Relaxed structures: P4/mmm MnPt(101) on R-3m Sr3V2O8(0001)

1 cell of MnPt(101) on 1 of Sr3V2O8(0001), with [1-1-1] along [1-210]; the film is strained by +4.7% and −1.3% in the plane and −1.9% along its normal. The learned potential PET-MAD placed the film on the substrate, for up to three pairs of terminations. DFT then relaxed up to 6 Å on each side of the interface, with the rest of the substrate held and the rest of the film rigid, and the same atoms of each slab alone.

The interface (12 Mn, 24 O, 12 Pt, 9 Sr and 6 V atoms), relaxed in r2SCAN+rVV10:
63
Lattice="5.5787 0 0 -2.7894 4.8313 0 0 0 46.08" pbc="T T F"
Sr 5.482 0.011 7.039
O 2.416 0.122 7.28
O 4.235 2.178 7.468
O 1.511 2.726 7.668
V 2.739 1.606 8.051
O -2.598 4.674 9.318
Sr -0.165 3.414 9.456
O 2.885 1.289 9.724
V 5.573 0.002 10.997
O -0.07 1.635 11.492
O 1.397 3.991 11.529
O -1.423 4.078 11.664
Sr 2.789 1.61 12.136
Sr 0 3.221 13.556
O 1.395 0.806 14.154
O 4.183 0.806 14.154
O 2.789 3.22 14.154
V 0 0 14.739
O 0 3.221 15.966
Sr 2.789 1.61 16.202
O 0 0 16.438
V 0 3.221 17.665
O 2.789 0.001 18.25
O 1.395 2.415 18.25
O 4.183 2.415 18.25
Sr 0 0 18.848
Sr 2.789 1.61 20.268
O 1.39 3.872 20.67
O -0.161 1.572 20.913
O -1.381 4.13 20.857
V -0.026 3.219 21.36
O 3.173 1.906 22.85
Sr 2.5 4.616 22.877
O 0.268 3.471 23.003
O 1.147 0.778 24.508
V 2.644 1.553 24.46
Sr -0.222 3.015 25.239
O 3.845 0.654 25.307
O 2.519 3.041 25.315
Mn 3.846 0.643 27.561
Mn 2.469 3.075 27.566
Pt 1.074 0.673 27.877
Pt -0.323 3.088 27.995
Pt 3.519 2.068 29.946
Pt 2.11 4.476 29.917
Mn 0.791 2.067 30.047
Mn -0.641 4.549 30.05
Pt 2.022 1.211 32.239
Mn 4.798 1.197 32.171
Pt 0.624 3.624 32.218
Mn 3.399 3.618 32.171
Pt 0.486 0.319 34.412
Mn 3.276 0.319 34.412
Pt -0.908 2.735 34.412
Mn 1.881 2.735 34.412
Mn 0.312 1.829 36.604
Pt 3.102 1.829 36.604
Mn -1.082 4.245 36.604
Pt 1.707 4.245 36.604
Pt 1.533 0.924 38.796
Mn 4.323 0.924 38.796
Pt 0.139 3.339 38.796
Mn 2.928 3.339 38.796

The strained slab of P4/mmm MnPt(101) alone (12 Mn and 12 Pt atoms), relaxed in r2SCAN+rVV10:
24
Lattice="5.5787 0 0 -2.7894 4.8313 0 0 0 24" pbc="T T F"
Mn 3.336 0.576 6.426
Mn 1.949 2.977 6.426
Pt 0.583 0.593 6.523
Pt -0.81 3.01 6.525
Mn 0.376 2.077 8.663
Pt 3.142 2.061 8.682
Mn -1.021 4.495 8.663
Pt 1.748 4.477 8.679
Pt 1.631 1.192 10.898
Mn 4.424 1.192 10.882
Pt 0.236 3.607 10.896
Mn 3.028 3.609 10.882
Pt 0.104 0.307 13.096
Mn 2.894 0.307 13.096
Pt -1.29 2.723 13.096
Mn 1.499 2.723 13.096
Mn -0.069 1.817 15.288
Pt 2.72 1.817 15.288
Mn -1.464 4.233 15.288
Pt 1.325 4.233 15.288
Pt 1.152 0.911 17.48
Mn 3.941 0.911 17.48
Pt -0.243 3.327 17.48
Mn 2.546 3.327 17.48
